Relaxed structures: AgAlSiTe2Se2

The Al and Si atoms of AgAlSiTe2Se2 were arranged in different patterns on the sites that they share. All patterns used one cell of 21 atoms with 6 of these sites, and the atoms and the lattice relaxed.

AgAlSiTe2Se2 (C2), C2 order with 100% unlike pairs, relaxed in HSE06 (VASP):
{"group": "C2", "cell": {"a": 8.447, "b": 10.731, "c": 5.92, "beta": 132.98}, "sites": [["Ag", "2a", 0, 0.9944, 0], ["Al", "2b", 0, 0.2588, 0.5], ["Se", "4c", 0.2138, 0.3668, 0.9883], ["Si", "2a", 0, 0.4931, 0], ["Te", "4c", 0.215, 0.635, 0.4623]]}

AgAlSiTe2Se2 (C2), C2 order with 100% unlike pairs, relaxed in PBEsol (VASP):
{"group": "C2", "cell": {"a": 8.242, "b": 10.755, "c": 5.815, "beta": 133.32}, "sites": [["Ag", "2a", 0, 0.9927, 0], ["Al", "2b", 0, 0.2596, 0.5], ["Se", "4c", 0.2283, 0.3646, 0.0074], ["Si", "2a", 0, 0.4939, 0], ["Te", "4c", 0.2109, 0.6372, 0.4716]]}

AgAlSiTe2Se2 (C2), C2 order with 100% unlike pairs, relaxed in r2SCAN (VASP):
{"group": "C2", "cell": {"a": 8.447, "b": 10.738, "c": 5.926, "beta": 133.13}, "sites": [["Ag", "2a", 0, 0.9942, 0], ["Al", "2b", 0, 0.259, 0.5], ["Se", "4c", 0.2158, 0.3668, 0.99], ["Si", "2a", 0, 0.4929, 0], ["Te", "4c", 0.2158, 0.6351, 0.4646]]}

AgAlSiTe2Se2 (P1), relaxed in PBEsol (VASP):
21
Lattice="-5.3328 3.1021 3.0025 5.335 3.0998 3.0086 -0.0082 5.8313 -11.6433" pbc="T T T"
Al 0.056 8.964 -8.578
Se -3.865 7.301 -7.245
Se 1.496 7.603 -7.158
Te -1.598 10.259 -7.066
Ag 0.076 5.949 -5.716
Si 2.591 9.006 -5.698
Se 1.496 4.234 -4.263
Te -1.515 7.635 -4.266
Te 3.827 7.39 -4.196
Si 0.062 2.922 -2.938
Si -2.728 5.971 -2.835
Al 0.082 9.101 -2.754
Te 3.842 4.766 -1.46
Te -1.402 4.352 -1.372
Se 1.481 7.737 -1.311
Al 2.53 3.072 0.103
Ag 0.057 6.08 0.174
Se -3.903 4.764 1.412
Te -1.443 1.665 1.475
Se 1.447 4.493 1.671
Ag 0.014 6.185 5.889

AgAlSiTe2Se2 (P1), relaxed in r2SCAN (VASP):
21
Lattice="-5.3017 3.1812 3.0587 5.3016 3.1775 3.0624 -0.0061 6.0407 -11.9202" pbc="T T T"
Al 0.066 9.256 -8.798
Se -3.869 7.45 -7.442
Se 1.471 7.922 -7.328
Te -1.576 10.616 -7.334
Ag 0.07 6.161 -5.896
Si 2.578 9.277 -5.849
Se 1.47 4.303 -4.404
Te 3.831 7.641 -4.383
Te -1.483 7.833 -4.314
Si 0.074 3.021 -3.019
Si -2.712 6.151 -2.923
Al 0.093 9.361 -2.842
Te -1.36 4.527 -1.499
Te 3.833 4.886 -1.443
Se 1.444 8.025 -1.34
Al 2.523 3.165 0.09
Ag 0.068 6.254 0.191
Se -3.917 4.979 1.451
Te -1.412 1.666 1.586
Se 1.405 4.538 1.662
Ag -0.01 6.34 6.004

AgAlSiTe2Se2 (C2), C2 order with 33% unlike pairs, relaxed in HSE06 (VASP):
{"group": "C2", "cell": {"a": 8.873, "b": 10.517, "c": 13.543, "beta": 106.65}, "sites": [["Ag", "2b", 0, 0.3494, 0.5], ["Ag", "4c", 0.1712, 0.8225, 0.8541], ["Al", "2a", 0, 0.5709, 0], ["Al", "4c", 0.1816, 0.3415, 0.8319], ["Se", "4c", 0.0494, 0.9688, 0.6469], ["Se", "4c", 0.1123, 0.4748, 0.677], ["Se", "4c", 0.2305, 0.4666, 0.9827], ["Si", "2b", 0, 0.846, 0.5], ["Si", "4c", 0.172, 0.0798, 0.3373], ["Te", "4c", 0.0672, 0.1984, 0.1735], ["Te", "4c", 0.1, 0.6858, 0.1784], ["Te", "4c", 0.2311, 0.7037, 0.4944]]}

AgAlSiTe2Se2 (C2), C2 order with 33% unlike pairs, relaxed in PBEsol (VASP):
{"group": "C2", "cell": {"a": 8.636, "b": 10.649, "c": 13.047, "beta": 107.59}, "sites": [["Ag", "2b", 0, 0.3441, 0.5], ["Ag", "4c", 0.1608, 0.8343, 0.8334], ["Al", "2a", 0, 0.5676, 0], ["Al", "4c", 0.1832, 0.3391, 0.8361], ["Se", "4c", 0.0639, 0.9727, 0.6509], ["Se", "4c", 0.1042, 0.4748, 0.6766], ["Se", "4c", 0.2451, 0.4675, 0.992], ["Si", "2b", 0, 0.8424, 0.5], ["Si", "4c", 0.17, 0.0791, 0.3338], ["Te", "4c", 0.0689, 0.1979, 0.1617], ["Te", "4c", 0.0999, 0.6839, 0.1855], ["Te", "4c", 0.2325, 0.6987, 0.4875]]}

AgAlSiTe2Se2 (C2), C2 order with 33% unlike pairs, relaxed in r2SCAN (VASP):
{"group": "C2", "cell": {"a": 8.841, "b": 10.565, "c": 13.43, "beta": 107.01}, "sites": [["Ag", "2b", 0, 0.3466, 0.5], ["Ag", "4c", 0.1656, 0.8285, 0.8451], ["Al", "2a", 0, 0.5701, 0], ["Al", "4c", 0.1815, 0.3409, 0.8336], ["Se", "4c", 0.053, 0.9689, 0.6485], ["Se", "4c", 0.1111, 0.4738, 0.6772], ["Se", "4c", 0.2331, 0.4659, 0.9857], ["Si", "2b", 0, 0.8445, 0.5], ["Si", "4c", 0.1714, 0.0791, 0.3355], ["Te", "4c", 0.0686, 0.1993, 0.1701], ["Te", "4c", 0.1006, 0.686, 0.1797], ["Te", "4c", 0.232, 0.702, 0.4931]]}
